Relaxed point defects in MgBeSn2As4 (I-4)

Each is one defect in a periodic cell, named by the atoms that it adds and removes. Nearby atoms may have rearranged, and its site needn't be the most stable one. Unless it was free, the lattice is the bulk crystal's, which may come from another functional.

Cu in place of one Mg atom (As24Be6CuMg5Sn12, charge -1), relaxed in r2SCAN+rVV10:
48
Lattice="2.8934 -8.6802 -5.8646 2.8934 8.6802 -5.8646 8.6802 -2.8934 5.8646" pbc="T T T"
Be 5.784 -2.851 -8.855
As 4.468 -4.159 -7.478
As 7.092 -1.6 -7.446
As 4.461 1.614 -7.449
Sn 5.726 -5.797 -5.871
Mg 8.67 -2.894 -5.872
Sn 5.76 -0.003 -5.867
Sn 11.588 -0.036 -5.884
As 4.062 -7.201 -4.418
As 13.293 -4.364 -4.408
As 7.376 -4.491 -4.306
As 4.153 -1.326 -4.274
As 9.965 -1.324 -4.288
As 7.386 1.312 -4.294
As 4.191 4.483 -4.305
Sn 5.75 -8.647 -2.98
Be 2.899 -5.828 -2.992
Sn 11.607 -2.92 -2.974
Be 8.674 -5.795 -2.942
Sn 5.788 -2.902 -2.936
Be 2.85 -0.018 -2.898
Be 8.681 -0.002 -2.94
Sn 5.785 2.901 -2.924
As 7.368 -7.088 -1.581
As 4.196 -4.512 -1.592
As 9.997 -4.503 -1.584
As 7.36 -1.281 -1.568
As 4.191 1.292 -1.568
As 9.989 1.299 -1.575
As 7.374 4.503 -1.562
As 10.094 -10.397 -1.453
As 1.489 -1.178 -1.457
Mg 5.793 -5.789 -0.008
Mg 11.569 -5.805 -0.011
Sn 2.894 -2.859 -0.02
Sn 8.688 -2.895 0.001
Mg 5.779 0.012 0.009
Mg 11.566 0.005 -0.004
Sn 8.716 2.92 0.026
As 10.274 -7.37 1.575
As 7.077 -4.212 1.582
As 4.513 -1.576 1.602
As 10.288 -1.574 1.586
As 7.086 1.583 1.58
Sn 8.714 -5.756 2.971
Be 5.829 -2.883 2.967
Sn 8.649 -0.033 2.972
Cu 8.684 -2.898 5.853

Cu in place of one Mg atom (As24Be6CuMg5Sn12, charge +1), relaxed in r2SCAN+rVV10:
48
Lattice="2.8934 -8.6802 -5.8646 2.8934 8.6802 -5.8646 8.6802 -2.8934 5.8646" pbc="T T T"
Be 5.792 -2.835 -8.819
Sn 8.691 -0.013 -8.778
Be 5.778 2.837 -8.799
As 4.483 -4.174 -7.455
As 7.077 -1.594 -7.43
As 4.471 1.586 -7.44
Sn 5.766 -5.813 -5.871
Mg 2.91 -2.91 -5.864
Mg 8.656 -2.921 -5.855
Mg 8.689 2.872 -5.875
Sn 11.617 -0.073 -5.806
Sn 5.771 -0.003 -5.823
Sn 5.789 5.831 -5.808
As 4.124 -7.262 -4.4
As 13.261 -4.321 -4.397
As 7.388 -4.523 -4.274
As 4.174 -1.346 -4.256
As 9.947 -1.338 -4.278
As 7.398 1.322 -4.287
As 4.171 4.484 -4.294
Be 8.702 -5.823 -2.929
Sn 5.824 -2.9 -2.922
Sn 11.564 -2.914 -2.923
Be 2.905 0.02 -2.908
Be 8.687 0.003 -2.923
Sn 5.792 2.899 -2.921
Be 8.722 5.734 -2.896
As 7.421 -7.127 -1.557
As 4.18 -4.484 -1.594
As 9.997 -4.531 -1.566
As 7.384 -1.283 -1.557
As 4.228 1.286 -1.56
As 9.99 1.311 -1.578
As 7.365 4.497 -1.566
As 10.094 -10.441 -1.496
As 1.529 -1.144 -1.494
Sn 8.705 -2.898 0.001
Cu 0.015 -0.017 -0.011
Mg 5.821 0.013 0.012
Mg 11.566 0.014 -0.005
Sn 8.709 2.926 0.03
As 10.313 -7.365 1.601
As 7.08 -4.224 1.553
As 4.555 -1.572 1.615
As 10.321 -1.592 1.57
As 7.121 1.562 1.609
Sn 8.686 -5.746 2.975
Sn 8.714 -0.055 2.964

Cu in place of one Mg atom (As24Be6CuMg5Sn12, charge +3), relaxed in r2SCAN+rVV10:
48
Lattice="2.8934 -8.6802 -5.8646 2.8934 8.6802 -5.8646 8.6802 -2.8934 5.8646" pbc="T T T"
Be 5.842 -2.846 -8.795
Sn 8.67 -0.04 -8.797
Be 5.701 2.855 -8.795
As 4.466 -4.147 -7.48
As 7.082 -1.585 -7.413
As 4.444 1.583 -7.435
Sn 5.702 -5.826 -5.931
Mg 8.625 -2.953 -5.835
Sn 5.773 0.019 -5.808
Sn 11.597 -0.046 -5.825
Sn 5.775 5.822 -5.814
As 4.048 -7.239 -4.382
As 7.291 -4.541 -4.272
As 13.323 -4.33 -4.348
As 4.148 -1.318 -4.269
As 9.945 -1.339 -4.293
As 7.407 1.346 -4.285
As 4.183 4.474 -4.275
Be 8.667 -5.794 -2.98
Sn 5.756 -2.888 -2.928
Sn 11.561 -2.905 -2.931
Be 2.861 0.015 -2.941
Be 8.654 -0.009 -2.942
Sn 5.796 2.901 -2.915
Be 8.724 5.746 -2.916
As 7.406 -7.121 -1.615
As 4.138 -4.493 -1.612
As 9.968 -4.539 -1.609
As 7.357 -1.282 -1.582
As 4.21 1.276 -1.562
As 10.016 1.293 -1.608
As 7.379 4.537 -1.561
As 10.132 -10.377 -1.503
As 1.488 -1.156 -1.483
Mg 5.787 -5.791 -0.033
Mg 11.576 -5.773 -0.026
Sn 8.682 -2.894 -0.033
Mg 5.825 0.038 0.004
Mg 11.56 0.014 0.024
Sn 8.761 2.949 -0.041
Cu 11.561 5.76 -0.014
As 7.077 -4.211 1.548
As 10.308 -7.343 1.567
As 4.556 -1.561 1.585
As 10.277 -1.602 1.562
As 7.155 1.64 1.569
Sn 8.678 -5.761 2.925
Sn 8.713 0 2.913

Cu in place of one Mg atom (As24Be6CuMg5Sn12, atomic moments summing to 0.6 μB), relaxed in r2SCAN+rVV10:
48
Lattice="2.8934 -8.6802 -5.8646 2.8934 8.6802 -5.8646 8.6802 -2.8934 5.8646" pbc="T T T"
Be 5.778 -2.841 -8.845
Sn 8.655 0.008 -8.809
Be 5.787 2.844 -8.84
As 4.467 -4.154 -7.469
As 4.464 1.608 -7.451
As 7.078 -1.601 -7.438
Sn 5.746 -5.794 -5.883
Mg 8.659 -2.904 -5.871
Sn 5.758 0.002 -5.857
Sn 11.603 -0.054 -5.845
As 4.099 -7.221 -4.416
As 13.262 -4.35 -4.405
As 7.374 -4.499 -4.294
As 4.155 -1.327 -4.269
As 9.954 -1.332 -4.288
As 7.383 1.317 -4.298
As 4.173 4.483 -4.299
Be 8.682 -5.802 -2.941
Sn 5.799 -2.891 -2.932
Sn 11.586 -2.91 -2.948
Be 2.868 0.017 -2.914
Be 8.678 0.004 -2.942
Sn 5.786 2.903 -2.927
Sn 11.572 2.924 -2.899
Be 8.712 5.761 -2.91
As 7.39 -7.107 -1.575
As 4.177 -4.487 -1.599
As 9.993 -4.513 -1.582
As 7.366 -1.273 -1.569
As 4.203 1.294 -1.571
As 9.982 1.299 -1.578
As 7.363 4.503 -1.566
As 10.093 -10.416 -1.498
As 1.493 -1.157 -1.494
Mg 5.783 -5.796 -0.016
Mg 11.572 -5.796 -0.01
Sn 8.688 -2.892 -0.012
Sn 2.879 -2.849 0.022
Mg 5.791 0.016 0.003
Mg 11.567 0.011 -0.015
Sn 8.705 2.922 0.016
As 10.29 -7.359 1.587
As 7.072 -4.217 1.556
As 4.525 -1.567 1.605
As 10.295 -1.574 1.565
As 7.095 1.576 1.587
Sn 8.683 -0.03 2.96
Cu 8.678 -2.898 5.855

Cu in place of one Mg atom (As24Be6CuMg5Sn12, charge +2, atomic moments summing to 0.6 μB), relaxed in r2SCAN+rVV10:
48
Lattice="2.8934 -8.6802 -5.8646 2.8934 8.6802 -5.8646 8.6802 -2.8934 5.8646" pbc="T T T"
Be 5.83 -2.856 -8.796
Sn 8.683 -0.034 -8.782
Be 5.745 2.848 -8.784
As 4.479 -4.163 -7.459
As 7.084 -1.594 -7.413
As 4.467 1.578 -7.429
Sn 5.741 -5.823 -5.898
Mg 2.906 -2.9 -5.87
Mg 2.891 2.904 -5.852
Cu 2.902 8.656 -5.864
Mg 8.648 -2.946 -5.841
Sn 11.613 -0.064 -5.806
Sn 5.773 0 -5.802
Sn 5.79 5.822 -5.802
As 4.086 -7.244 -4.378
As 13.308 -4.339 -4.356
As 7.339 -4.537 -4.267
As 9.95 -1.35 -4.282
As 4.157 -1.34 -4.253
As 7.411 1.324 -4.284
As 4.19 4.471 -4.279
Be 8.691 -5.811 -2.949
Sn 5.798 -2.894 -2.916
Sn 11.574 -2.912 -2.921
Be 2.885 0.017 -2.911
Be 8.681 -0.009 -2.926
Sn 5.805 2.892 -2.913
Be 8.739 5.742 -2.895
As 7.419 -7.129 -1.581
As 4.167 -4.488 -1.596
As 9.989 -4.538 -1.581
As 7.379 -1.286 -1.562
As 4.221 1.277 -1.558
As 10.009 1.297 -1.591
As 7.383 4.511 -1.562
As 10.128 -10.401 -1.498
As 1.506 -1.165 -1.485
Mg 5.796 -5.804 -0.014
Sn 8.699 -2.9 -0.006
Mg 5.831 0.027 0.011
Sn 8.75 2.935 -0.003
As 10.314 -7.36 1.59
As 7.082 -4.223 1.553
As 4.566 -1.566 1.606
As 10.307 -1.597 1.571
As 7.147 1.603 1.592
Sn 8.722 -0.023 2.939
Sn 8.686 -5.76 2.953
